Relaxed structures from a DFT study of Cu substituting for Al at the Σ9 (221)[1-10] symmetric tilt grain boundary in CsCl-type NiAl

They can include metastable forms and reference structures, such as a clean host or a free molecule. Learned potentials proposed many of the starting structures, and made any amorphous part.

A periodic cell (Al83CuNi84), relaxed in r2SCAN with the first 21 atoms held:
168
Lattice="6.075 6.075 0 -6.075 6.075 0 0 0 27.7289" pbc="T T T"
Al -4.05 4.291 0.31
Al 0 4.291 0.31
Al 4.05 4.291 0.31
Ni 0 2.107 1.282
Ni -4.05 6.519 1.345
Ni 0 6.519 1.345
Ni 4.05 6.519 1.345
Ni -2.025 8.182 1.282
Ni 2.025 8.182 1.282
Ni -2.025 4.365 26.165
Ni 2.025 4.366 26.165
Ni 0 10.44 26.165
Ni -4.05 5.968 26.339
Ni 0 5.968 26.339
Ni 4.05 5.968 26.339
Al -2.025 2.268 27.45
Al 2.025 2.268 27.45
Al 0 8.343 27.45
Al 0 0.327 27.491
Al -2.025 6.402 27.491
Al 2.025 6.402 27.491
Al -2.026 5.581 2.285
Al 2.025 5.581 2.285
Al -0.001 11.654 2.286
Al -2.026 2.731 2.748
Al 2.023 2.731 2.748
Ni -4.053 4.199 2.742
Ni -0.003 4.201 2.74
Ni 4.047 4.199 2.742
Al -0.001 8.806 2.748
Ni -0.002 1.581 3.664
Ni -2.028 7.659 3.663
Ni 2.025 7.659 3.663
Al -4.052 6.253 4.014
Al -0.001 6.256 4.011
Al 4.049 6.253 4.013
Ni -2.027 4.804 4.536
Ni 2.023 4.804 4.536
Ni -0.002 10.878 4.541
Al -0.002 3.514 5.041
Al -2.027 9.588 5.045
Al 2.023 9.588 5.045
Ni -2.025 2.156 5.446
Ni 2.021 2.156 5.446
Ni -0.002 8.232 5.449
Al -0.002 0.792 5.963
Al -2.029 6.869 5.96
Al 2.025 6.87 5.96
Ni -4.054 5.529 6.421
Ni -0.001 5.533 6.414
Ni 4.051 5.53 6.421
Al -2.028 4.177 6.917
Al 2.023 4.177 6.918
Al -0.002 10.247 6.932
Ni -0.003 2.823 7.401
Ni -2.031 8.896 7.407
Ni 2.025 8.896 7.407
Al -0.003 7.56 7.849
Al -4.055 7.557 7.851
Al 4.049 7.557 7.851
Ni -0.003 0.124 8.376
Ni -2.03 6.202 8.368
Ni 2.025 6.202 8.368
Al -4.057 4.851 8.805
Al -0.003 4.86 8.792
Al 4.049 4.851 8.805
Ni -2.026 3.536 9.303
Ni 2.021 3.536 9.304
Ni -0.003 9.597 9.344
Al -0.003 2.115 9.778
Al -2.029 8.196 9.778
Al 2.021 8.196 9.778
Ni -4.053 6.842 10.184
Ni 4.045 6.842 10.184
Ni -0.004 6.855 10.175
Al -2.031 5.564 10.88
Al 2.024 5.564 10.881
Al -0.003 11.638 10.89
Ni -4.06 4.096 11.112
Ni -0.002 4.101 11.085
Ni 4.056 4.096 11.112
Al -2.019 2.817 11.65
Al 2.014 2.817 11.649
Al -0.002 8.847 11.747
Ni -2.067 7.749 12.239
Ni 2.063 7.749 12.239
Ni -0.002 1.694 12.296
Ni -4.052 6.148 12.49
Ni -0.001 6.143 12.458
Ni 4.049 6.148 12.49
Al -0.002 3.81 13.575
Al -2.003 5.775 13.637
Al 1.999 5.774 13.637
Al -1.996 9.828 13.616
Al 1.991 9.828 13.616
Al -0.002 11.812 13.626
Cu -0.009 7.912 14.107
Al -4.076 7.856 14.16
Al 4.069 7.856 14.16
Ni -2.035 3.963 15.124
Ni 2.031 3.962 15.124
Ni -4.024 5.645 15.202
Ni -0.002 5.611 15.231
Ni 4.019 5.645 15.203
Ni -0.002 10.104 15.192
Al -0.002 0.494 16.137
Al -2 6.65 16.112
Al 1.997 6.65 16.112
Al -0.002 3.362 16.595
Ni -4.056 7.968 16.591
Ni -0.001 8.012 16.613
Ni 4.055 7.968 16.591
Al -2.033 9.449 16.618
Al 2.03 9.449 16.618
Ni -2.017 4.538 17.492
Ni 2.014 4.539 17.492
Ni -0.002 10.596 17.548
Al -4.043 5.922 17.861
Al -0.002 5.934 17.86
Al 4.039 5.922 17.861
Ni -0.002 1.286 18.386
Ni -2.032 7.37 18.389
Ni 2.028 7.37 18.39
Al -2.024 2.594 18.884
Al 2.02 2.594 18.884
Al -0.002 8.655 18.907
Ni -0.001 3.942 19.286
Ni -2.03 10.017 19.294
Ni 2.028 10.017 19.294
Al -2.025 5.299 19.806
Al 2.021 5.299 19.806
Al -0.002 11.376 19.825
Ni -4.049 6.641 20.264
Ni -0.001 6.634 20.272
Ni 4.046 6.64 20.264
Al -0.002 1.918 20.767
Al -2.027 7.992 20.771
Al 2.023 7.992 20.771
Ni -2.029 3.269 21.253
Ni 2.025 3.269 21.253
Ni -0.002 9.342 21.269
Al -4.052 4.606 21.699
Al -0.002 4.602 21.696
Al 4.047 4.606 21.699
Ni -2.027 5.959 22.219
Ni 2.021 5.959 22.219
Ni -0.003 12.037 22.225
Al -4.051 7.311 22.647
Al 4.047 7.311 22.646
Al -0.002 7.308 22.652
Ni -0.002 2.549 23.161
Ni -2.026 8.624 23.164
Ni 2.022 8.624 23.163
Al -2.027 3.963 23.638
Al 2.024 3.963 23.638
Al -0.002 10.041 23.643
Ni -4.05 5.324 24.018
Ni -0.002 5.319 24.018
Ni 4.046 5.325 24.017
Al -0.001 0.504 24.745
Al -2.025 6.578 24.744
Al 2.022 6.578 24.744
Ni -4.051 8.044 24.957
Ni -0.003 8.044 24.959
Ni 4.046 8.043 24.957
Al -0.001 3.281 25.503
Al -2.026 9.358 25.503
Al 2.024 9.357 25.503

A slab (Al83CuNi84), relaxed in r2SCAN with the first 21 atoms held:
168
Lattice="6.075 6.075 0 -6.075 6.075 0 0 0 39.63" pbc="T T F"
Ni -2.024 4.349 16.581
Ni 2.026 4.349 16.581
Ni 0.001 10.424 16.581
Ni -4.049 5.957 16.733
Ni 0.001 5.957 16.733
Ni 4.051 5.957 16.733
Al -2.024 2.251 17.849
Al 2.026 2.251 17.849
Al 0.001 8.326 17.849
Al 0.001 0.313 17.891
Al -2.024 6.388 17.891
Al 2.026 6.388 17.891
Al -4.049 4.27 18.435
Al 0.001 4.27 18.435
Al 4.051 4.27 18.435
Ni 0.001 2.087 19.417
Ni -2.024 8.162 19.417
Ni 2.026 8.162 19.417
Ni -4.049 6.499 19.472
Ni 0.001 6.499 19.472
Ni 4.051 6.499 19.472
Al 0.024 0.606 6.503
Al -2.046 6.681 6.503
Cu 2.026 6.725 6.59
Ni -1.975 1.992 7.042
Ni -4.048 8.009 7.023
Ni -0.047 8.067 7.041
Al 0.018 3.302 7.234
Al 2.026 9.35 7.234
Al -2.041 9.377 7.233
Ni 2.026 4.524 7.905
Ni -2.016 4.577 7.854
Ni -0.006 10.652 7.853
Al -4.049 5.922 8.221
Al 0.034 5.942 8.162
Al 4.017 5.942 8.162
Ni -0.006 1.215 8.841
Ni -2.017 7.29 8.841
Ni 2.026 7.333 8.859
Al -2.013 2.586 9.299
Al 2.025 2.557 9.294
Al -0.011 8.661 9.298
Ni 0.007 3.946 9.699
Ni -2.031 10.021 9.698
Ni 2.026 10.002 9.694
Al -2.024 5.272 10.207
Al 2.025 5.284 10.215
Al -0.002 11.347 10.207
Ni 0 6.616 10.647
Ni 4.051 6.616 10.647
Ni -4.05 6.604 10.685
Al 0.001 1.904 11.179
Al -2.026 7.979 11.179
Al 2.025 7.979 11.181
Ni 2.025 3.259 11.645
Ni -2.019 3.259 11.654
Ni -0.005 9.335 11.654
Al -4.05 4.584 12.105
Al 0.002 4.595 12.102
Al 4.048 4.595 12.102
Ni -2.028 5.952 12.626
Ni 2.024 5.955 12.626
Ni 0.001 12.026 12.625
Al -0.001 7.302 13.041
Al 4.051 7.302 13.041
Al -4.05 7.305 13.051
Ni -0.001 2.541 13.565
Ni -2.025 8.616 13.565
Ni 2.025 8.611 13.57
Al -2.025 3.952 14.041
Al 2.025 3.954 14.038
Al 0 10.027 14.042
Ni -4.051 5.31 14.412
Ni -0.004 5.317 14.411
Ni 4.051 5.317 14.411
Al 0.002 0.492 15.146
Al -2.027 6.567 15.147
Al 2.025 6.565 15.146
Ni -4.051 8.035 15.359
Ni -0.001 8.03 15.358
Ni 4.049 8.03 15.358
Al 0.001 3.277 15.898
Al 2.026 9.35 15.901
Al -2.024 9.352 15.898
Al -2.024 5.571 20.412
Al 2.026 5.57 20.412
Al 0.001 11.646 20.412
Al -2.025 2.72 20.874
Al 2.025 2.72 20.874
Ni -4.051 4.189 20.867
Ni -0.001 4.189 20.867
Ni 4.049 4.189 20.867
Al 0 8.795 20.874
Ni -0.001 1.576 21.796
Ni -2.026 7.651 21.797
Ni 2.025 7.651 21.796
Al -4.05 6.248 22.136
Al 0 6.248 22.136
Al 4.05 6.247 22.136
Ni -2.025 4.798 22.662
Ni 2.025 4.798 22.662
Ni 0 10.872 22.662
Al 0 3.51 23.168
Al -2.025 9.585 23.168
Al 2.025 9.585 23.168
Ni -2.026 2.151 23.573
Ni 2.024 2.151 23.574
Ni -0.001 8.226 23.573
Al -0.001 0.79 24.09
Al -2.026 6.865 24.09
Al 2.024 6.865 24.09
Ni -4.051 5.53 24.538
Ni -0.001 5.53 24.538
Ni 4.049 5.53 24.539
Al -2.026 4.177 25.044
Al 2.024 4.177 25.045
Al -0.001 10.252 25.044
Ni -0.001 2.823 25.523
Ni -2.026 8.898 25.523
Ni 2.024 8.898 25.522
Al -4.052 7.559 25.977
Al -0.001 7.559 25.977
Al 4.048 7.559 25.977
Ni -0.001 0.126 26.499
Ni -2.026 6.201 26.499
Ni 2.024 6.201 26.5
Al -4.052 4.856 26.919
Al -0.002 4.856 26.919
Al 4.048 4.856 26.919
Ni -2.027 3.548 27.432
Ni 2.023 3.548 27.432
Ni -0.002 9.623 27.432
Al -0.002 2.122 27.89
Al -2.027 8.197 27.89
Al 2.022 8.197 27.89
Ni -4.052 6.828 28.305
Ni -0.002 6.828 28.304
Ni 4.048 6.828 28.305
Al -2.027 5.578 29.068
Al 2.023 5.578 29.068
Al -0.002 11.653 29.068
Ni -4.051 4.117 29.227
Ni -0.001 4.117 29.227
Ni 4.05 4.116 29.227
Al -2.026 2.797 29.747
Al 2.023 2.797 29.747
Al -0.001 8.872 29.747
Ni -0.002 1.709 30.372
Ni -2.027 7.784 30.372
Ni 2.023 7.784 30.372
Ni -4.05 6.186 30.623
Ni -0.001 6.186 30.623
Ni 4.049 6.185 30.623
Al -0.001 3.772 31.684
Al -2.026 9.847 31.684
Al 2.024 9.847 31.684
Al -2.025 5.977 31.944
Al 2.024 5.977 31.944
Al 0 12.052 31.944
Al -4.051 7.882 32.301
Al -0.002 7.882 32.301
Al 4.048 7.882 32.301
Ni -2.027 4.001 33.12
Ni 2.023 4 33.12
Ni -4.05 5.574 33.133
Ni 0 5.574 33.133
Ni 4.05 5.574 33.133
Ni -0.002 10.075 33.12

A slab (Al83CuNi84), relaxed in r2SCAN with the first 21 atoms held:
168
Lattice="6.075 6.075 0 -6.075 6.075 0 0 0 39.63" pbc="T T F"
Ni -2.024 4.349 16.581
Ni 2.026 4.349 16.581
Ni 0.001 10.424 16.581
Ni -4.049 5.957 16.733
Ni 0.001 5.957 16.733
Ni 4.051 5.957 16.733
Al -2.024 2.251 17.849
Al 2.026 2.251 17.849
Al 0.001 8.326 17.849
Al 0.001 0.313 17.891
Al -2.024 6.388 17.891
Al 2.026 6.388 17.891
Al -4.049 4.27 18.435
Al 0.001 4.27 18.435
Al 4.051 4.27 18.435
Ni 0.001 2.087 19.417
Ni -2.024 8.162 19.417
Ni 2.026 8.162 19.417
Ni -4.049 6.499 19.472
Ni 0.001 6.499 19.472
Ni 4.051 6.499 19.472
Al 0.002 0.609 6.497
Al -2.023 6.684 6.497
Al 2.027 6.684 6.497
Ni -4.047 8.02 7.014
Ni 0.003 8.02 7.014
Ni 4.053 8.02 7.014
Al 0.002 3.303 7.236
Al -2.023 9.378 7.236
Al 2.027 9.378 7.236
Ni -2.023 4.576 7.86
Ni 2.027 4.576 7.86
Ni 0.002 10.651 7.86
Al -4.049 5.935 8.209
Al 0.001 5.935 8.209
Al 4.051 5.935 8.209
Ni 0.002 1.224 8.837
Ni -2.023 7.299 8.837
Ni 2.027 7.299 8.837
Al -2.024 2.573 9.284
Al 2.026 2.573 9.284
Al 0.001 8.648 9.284
Ni 0.001 3.939 9.694
Ni -2.024 10.014 9.694
Ni 2.026 10.014 9.694
Al -2.024 5.276 10.211
Al 2.025 5.276 10.211
Al 0.001 11.351 10.211
Ni -4.049 6.617 10.672
Ni 0.001 6.617 10.672
Ni 4.051 6.617 10.672
Al 0.001 1.906 11.177
Al -2.024 7.981 11.177
Al 2.026 7.981 11.177
Ni -2.025 3.257 11.645
Ni 2.025 3.257 11.645
Ni 0 9.332 11.645
Al -4.05 4.59 12.102
Al 0 4.59 12.102
Al 4.05 4.59 12.102
Ni -2.026 5.953 12.623
Ni 2.024 5.953 12.623
Ni -0.001 12.028 12.624
Al -4.05 7.306 13.047
Al 0 7.306 13.047
Al 4.05 7.306 13.047
Ni 0 2.539 13.568
Ni -2.026 8.614 13.568
Ni 2.025 8.614 13.568
Al -2.025 3.952 14.038
Al 2.025 3.952 14.038
Al 0 10.027 14.038
Ni -4.051 5.315 14.409
Ni -0.001 5.315 14.409
Ni 4.049 5.315 14.409
Al 0 0.491 15.147
Al -2.025 6.566 15.147
Al 2.025 6.566 15.147
Ni -4.051 8.033 15.359
Ni -0.001 8.033 15.359
Ni 4.049 8.033 15.359
Al 0.001 3.278 15.898
Al -2.024 9.353 15.898
Al 2.026 9.353 15.898
Al -2.024 5.571 20.412
Al 2.026 5.571 20.412
Al 0.001 11.647 20.413
Al -2.025 2.721 20.874
Al 2.025 2.721 20.874
Ni -4.051 4.19 20.867
Ni -0.001 4.19 20.867
Ni 4.05 4.19 20.867
Al 0 8.796 20.873
Ni 0 1.578 21.798
Ni -2.026 7.651 21.797
Ni 2.024 7.651 21.796
Al -4.05 6.249 22.136
Al 0 6.249 22.136
Al 4.051 6.249 22.136
Ni -2.025 4.8 22.662
Ni 2.025 4.8 22.663
Ni 0 10.873 22.662
Al 0 3.512 23.168
Al -2.025 9.587 23.166
Al 2.025 9.587 23.166
Ni -2.025 2.153 23.575
Ni 2.024 2.153 23.575
Ni -0.001 8.228 23.574
Al 0 0.79 24.091
Al -2.026 6.866 24.091
Al 2.025 6.866 24.091
Ni -4.052 5.531 24.538
Ni -0.001 5.534 24.539
Ni 4.05 5.531 24.538
Al -2.025 4.179 25.044
Al 2.023 4.179 25.045
Al -0.001 10.254 25.047
Ni -0.001 2.823 25.522
Ni -2.028 8.902 25.517
Ni 2.025 8.902 25.517
Al -4.052 7.557 25.979
Al -0.002 7.561 25.98
Al 4.048 7.558 25.979
Ni -0.002 0.126 26.502
Ni -2.023 6.201 26.5
Ni 2.021 6.201 26.5
Al -4.05 4.859 26.922
Al -0.002 4.865 26.918
Al 4.046 4.859 26.923
Ni -2.023 3.547 27.431
Ni 2.018 3.547 27.431
Ni -0.002 9.625 27.437
Al -0.003 2.118 27.888
Al -2.027 8.208 27.872
Al 2.021 8.208 27.872
Ni -4.043 6.834 28.316
Ni -0.003 6.848 28.33
Ni 4.037 6.834 28.317
Al -2.024 5.563 29.074
Al 2.02 5.563 29.074
Al -0.002 11.654 29.055
Ni -4.053 4.118 29.234
Ni -0.001 4.114 29.208
Ni 4.051 4.118 29.235
Al -2.025 2.806 29.757
Al 2.021 2.805 29.757
Al -0.002 8.887 29.774
Ni -2.034 7.757 30.287
Ni 2.03 7.757 30.288
Ni -0.002 1.696 30.371
Ni -0.001 6.13 30.636
Ni -4.037 6.18 30.637
Ni 4.034 6.18 30.637
Al -0.002 3.787 31.647
Al -1.999 9.772 31.695
Al 1.995 9.773 31.694
Al -0.002 12.004 31.905
Al -1.988 6.138 32.02
Al 1.985 6.137 32.02
Cu -0.002 7.991 32.099
Al -4.139 7.883 32.319
Al 4.132 7.883 32.319
Ni -2.037 4.032 33.047
Ni 2.032 4.031 33.048
Ni -0.002 5.524 33.128
Ni -4.041 5.554 33.094
Ni 4.038 5.554 33.094
Ni -0.003 10.13 33.171

A slab (Al83CuNi84), relaxed in r2SCAN with the first 21 atoms held:
168
Lattice="6.075 6.075 0 -6.075 6.075 0 0 0 39.63" pbc="T T F"
Ni -2.024 4.349 16.581
Ni 2.026 4.349 16.581
Ni 0.001 10.424 16.581
Ni -4.049 5.957 16.733
Ni 0.001 5.957 16.733
Ni 4.051 5.957 16.733
Al -2.024 2.251 17.849
Al 2.026 2.251 17.849
Al 0.001 8.326 17.849
Al 0.001 0.313 17.891
Al -2.024 6.388 17.891
Al 2.026 6.388 17.891
Al -4.049 4.27 18.435
Al 0.001 4.27 18.435
Al 4.051 4.27 18.435
Ni 0.001 2.087 19.417
Ni -2.024 8.162 19.417
Ni 2.026 8.162 19.417
Ni -4.049 6.499 19.472
Ni 0.001 6.499 19.472
Ni 4.051 6.499 19.472
Al 2.027 6.71 6.501
Al 0.09 0.57 6.575
Al -2.112 6.645 6.575
Ni -0.008 8.016 7.024
Ni 4.061 8.015 7.023
Ni -4.048 8.074 7.029
Al -0.001 3.311 7.233
Al -2.021 9.387 7.232
Al 2.027 9.419 7.255
Ni -1.998 4.543 7.856
Ni 2.027 4.58 7.859
Ni -0.023 10.618 7.858
Cu -4.048 5.908 8.178
Al -0.001 5.933 8.213
Al 4.053 5.934 8.214
Ni 2.026 7.293 8.841
Ni -0.001 1.251 8.856
Ni -2.021 7.326 8.856
Al -2.023 2.561 9.291
Al 2.026 2.564 9.287
Al -0.001 8.636 9.293
Ni -0.002 3.934 9.705
Ni -2.022 10.01 9.705
Ni 2.025 9.988 9.714
Al -2.046 5.279 10.182
Al 2.025 5.274 10.212
Al 0.021 11.354 10.183
Ni -4.049 6.619 10.667
Ni -0.007 6.605 10.676
Ni 4.059 6.605 10.676
Al -0.002 1.906 11.188
Al -2.023 7.981 11.188
Al 2.025 7.974 11.18
Ni -2.03 3.263 11.642
Ni 2.025 3.257 11.643
Ni 0.005 9.338 11.643
Al -4.05 4.592 12.105
Al -0.003 4.589 12.104
Al 4.053 4.589 12.104
Ni -2.026 5.949 12.614
Ni 2.025 5.953 12.627
Ni 0 12.024 12.614
Al -4.05 7.302 13.04
Al -0.001 7.305 13.049
Al 4.051 7.305 13.049
Ni 0 2.54 13.569
Ni -2.025 8.614 13.569
Ni 2.025 8.613 13.569
Al -2.025 3.952 14.038
Al 2.025 3.95 14.037
Al 0.001 10.027 14.038
Ni -4.051 5.318 14.41
Ni 0 5.313 14.411
Ni 4.048 5.313 14.411
Al -0.001 0.49 15.143
Al -2.024 6.565 15.143
Al 2.025 6.566 15.147
Ni -4.05 8.03 15.358
Ni 0 8.033 15.36
Ni 4.049 8.032 15.36
Al 0.001 3.276 15.899
Al -2.025 9.351 15.899
Al 2.026 9.353 15.898
Al -2.024 5.571 20.413
Al 2.026 5.572 20.412
Al 0.001 11.646 20.413
Al -2.025 2.721 20.874
Al 2.025 2.721 20.874
Ni -4.051 4.189 20.868
Ni -0.001 4.189 20.867
Ni 4.049 4.189 20.867
Al 0 8.796 20.874
Ni 0 1.577 21.797
Ni -2.026 7.652 21.797
Ni 2.025 7.652 21.797
Al -4.05 6.248 22.136
Al 0 6.249 22.136
Al 4.05 6.249 22.136
Ni -2.025 4.799 22.662
Ni 2.025 4.799 22.662
Ni 0 10.874 22.663
Al 0 3.511 23.168
Al -2.025 9.586 23.168
Al 2.025 9.586 23.169
Ni -2.026 2.153 23.574
Ni 2.024 2.152 23.574
Ni -0.001 8.227 23.574
Al -0.001 0.791 24.091
Al -2.025 6.866 24.091
Al 2.024 6.866 24.091
Ni -4.051 5.532 24.539
Ni -0.001 5.531 24.538
Ni 4.049 5.532 24.539
Al -2.026 4.178 25.045
Al 2.024 4.178 25.045
Al -0.001 10.253 25.045
Ni -0.001 2.824 25.523
Ni -2.026 8.899 25.523
Ni 2.024 8.899 25.523
Al -4.051 7.56 25.978
Al -0.001 7.56 25.978
Al 4.049 7.56 25.978
Ni -0.001 0.127 26.5
Ni -2.026 6.202 26.5
Ni 2.024 6.202 26.5
Al -4.052 4.857 26.92
Al -0.002 4.857 26.92
Al 4.048 4.857 26.92
Ni -2.027 3.549 27.433
Ni 2.023 3.549 27.432
Ni -0.002 9.624 27.433
Al -0.002 2.123 27.89
Al -2.027 8.198 27.89
Al 2.023 8.198 27.89
Ni -4.052 6.829 28.305
Ni -0.002 6.829 28.305
Ni 4.048 6.829 28.305
Al -2.027 5.579 29.069
Al 2.023 5.579 29.069
Al -0.002 11.654 29.069
Ni -4.05 4.118 29.228
Ni 0 4.118 29.228
Ni 4.05 4.118 29.228
Al -2.026 2.798 29.747
Al 2.024 2.799 29.747
Al -0.001 8.873 29.747
Ni -0.001 1.71 30.374
Ni -2.027 7.785 30.373
Ni 2.023 7.785 30.373
Ni -4.05 6.187 30.624
Ni 0 6.187 30.624
Ni 4.05 6.187 30.624
Al -0.001 3.774 31.684
Al -2.026 9.848 31.684
Al 2.024 9.848 31.684
Al -2.025 5.978 31.945
Al 2.025 5.978 31.945
Al 0 12.052 31.945
Al -4.052 7.883 32.302
Al -0.001 7.883 32.302
Al 4.049 7.883 32.302
Ni -2.027 4.002 33.12
Ni 2.024 4.002 33.121
Ni -4.05 5.575 33.134
Ni 0 5.576 33.134
Ni 4.05 5.575 33.134
Ni -0.002 10.076 33.121

A slab (Al83CuNi84), relaxed in r2SCAN with the first 21 atoms held:
168
Lattice="6.075 6.075 0 -6.075 6.075 0 0 0 39.63" pbc="T T F"
Ni -2.024 4.349 16.581
Ni 2.026 4.349 16.581
Ni 0.001 10.424 16.581
Ni -4.049 5.957 16.733
Ni 0.001 5.957 16.733
Ni 4.051 5.957 16.733
Al -2.024 2.251 17.849
Al 2.026 2.251 17.849
Al 0.001 8.326 17.849
Al 0.001 0.313 17.891
Al -2.024 6.388 17.891
Al 2.026 6.388 17.891
Al -4.049 4.27 18.435
Al 0.001 4.27 18.435
Al 4.051 4.27 18.435
Ni 0.001 2.087 19.417
Ni -2.024 8.162 19.417
Ni 2.026 8.162 19.417
Ni -4.049 6.499 19.472
Ni 0.001 6.499 19.472
Ni 4.051 6.499 19.472
Al 0.003 0.584 6.513
Al -2.003 6.691 6.503
Al 2.009 6.691 6.503
Ni -4.048 8.016 7.012
Ni 4.054 8.016 7.012
Ni 0.003 8.021 7.077
Al 0.002 3.299 7.233
Al -2.02 9.369 7.269
Al 2.025 9.368 7.27
Ni -2.016 4.575 7.858
Ni 2.021 4.575 7.858
Ni 0.003 10.64 7.869
Al -4.041 5.936 8.212
Al 0.002 5.941 8.243
Al 4.045 5.936 8.212
Ni 0.002 1.216 8.849
Ni -2.02 7.293 8.833
Ni 2.024 7.293 8.833
Al -2.022 2.567 9.28
Al 2.025 2.567 9.28
Cu 0.001 8.658 9.369
Ni 0.002 3.927 9.696
Ni -2.04 10.019 9.697
Ni 2.044 10.019 9.698
Al -2.03 5.267 10.21
Al 2.031 5.267 10.21
Al 0.001 11.314 10.212
Ni -4.045 6.615 10.668
Ni 0.001 6.575 10.69
Ni 4.048 6.615 10.668
Al 0.001 1.897 11.18
Al -1.992 7.988 11.159
Al 1.994 7.987 11.158
Ni -2.035 3.246 11.638
Ni 2.036 3.245 11.638
Ni 0.002 9.346 11.716
Al -4.045 4.595 12.106
Al 0.001 4.577 12.104
Al 4.047 4.594 12.106
Ni -2.019 5.955 12.617
Ni 2.019 5.955 12.617
Ni 0.001 12.028 12.625
Al -4.042 7.304 13.044
Al 4.044 7.304 13.044
Al 0.001 7.296 13.06
Ni 0 2.532 13.566
Ni -2.02 8.617 13.562
Ni 2.021 8.617 13.562
Al 2.026 3.95 14.034
Al -2.024 3.95 14.034
Al 0.001 10.035 14.053
Ni -4.043 5.319 14.413
Ni 0 5.305 14.414
Ni 4.043 5.319 14.412
Al 0 0.492 15.146
Al -2.021 6.566 15.145
Al 2.022 6.566 15.145
Ni -4.045 8.031 15.356
Ni 0 8.035 15.367
Ni 4.044 8.031 15.356
Al 0.001 3.272 15.899
Al -2.025 9.354 15.897
Al 2.027 9.354 15.897
Al -2.024 5.571 20.412
Al 2.026 5.571 20.412
Al 0.001 11.645 20.412
Al -2.025 2.721 20.874
Al 2.025 2.72 20.874
Ni -4.05 4.189 20.867
Ni 0 4.189 20.867
Ni 4.05 4.189 20.867
Al 0 8.795 20.873
Ni 0 1.576 21.796
Ni -2.025 7.652 21.797
Ni 2.025 7.652 21.797
Al -4.049 6.248 22.135
Al 0.001 6.248 22.136
Al 4.051 6.248 22.135
Ni -2.024 4.798 22.662
Ni 2.025 4.798 22.662
Ni 0 10.873 22.662
Al 0.001 3.51 23.168
Al -2.024 9.586 23.168
Al 2.026 9.585 23.168
Ni -2.025 2.152 23.573
Ni 2.025 2.152 23.573
Ni 0 8.227 23.573
Al 0 0.79 24.09
Al -2.025 6.865 24.09
Al 2.025 6.865 24.09
Ni -4.05 5.531 24.538
Ni 0 5.531 24.538
Ni 4.05 5.531 24.538
Al -2.025 4.177 25.044
Al 2.025 4.177 25.044
Al 0 10.252 25.044
Ni 0 2.823 25.522
Ni -2.025 8.898 25.522
Ni 2.025 8.898 25.522
Al -4.05 7.559 25.977
Al 0 7.559 25.977
Al 4.05 7.559 25.977
Ni 0 0.126 26.499
Ni -2.025 6.201 26.499
Ni 2.025 6.201 26.499
Al -4.051 4.856 26.919
Al -0.001 4.856 26.919
Al 4.049 4.856 26.919
Ni -2.025 3.548 27.431
Ni 2.024 3.548 27.431
Ni -0.001 9.623 27.431
Al -0.001 2.122 27.889
Al -2.026 8.197 27.889
Al 2.024 8.197 27.889
Ni -4.051 6.828 28.304
Ni -0.001 6.828 28.304
Ni 4.049 6.828 28.304
Al -2.025 5.578 29.067
Al 2.024 5.578 29.067
Al 0 11.653 29.067
Ni -4.049 4.116 29.227
Ni 0.001 4.116 29.227
Ni 4.051 4.117 29.226
Al -2.025 2.797 29.746
Al 2.025 2.797 29.746
Al 0 8.873 29.746
Ni 0 1.709 30.371
Ni -2.025 7.783 30.37
Ni 2.025 7.784 30.371
Ni -4.049 6.185 30.622
Ni 0.001 6.185 30.622
Ni 4.051 6.185 30.622
Al 0.001 3.772 31.682
Al -2.025 9.847 31.682
Al 2.025 9.847 31.682
Al -2.024 5.977 31.942
Al 2.026 5.977 31.942
Al 0.001 12.052 31.943
Al -4.05 7.881 32.3
Al 0 7.881 32.3
Al 4.05 7.881 32.3
Ni -2.025 4 33.117
Ni 2.025 4 33.117
Ni -4.048 5.574 33.131
Ni 0.001 5.574 33.132
Ni 4.051 5.574 33.131
Ni 0 10.075 33.117
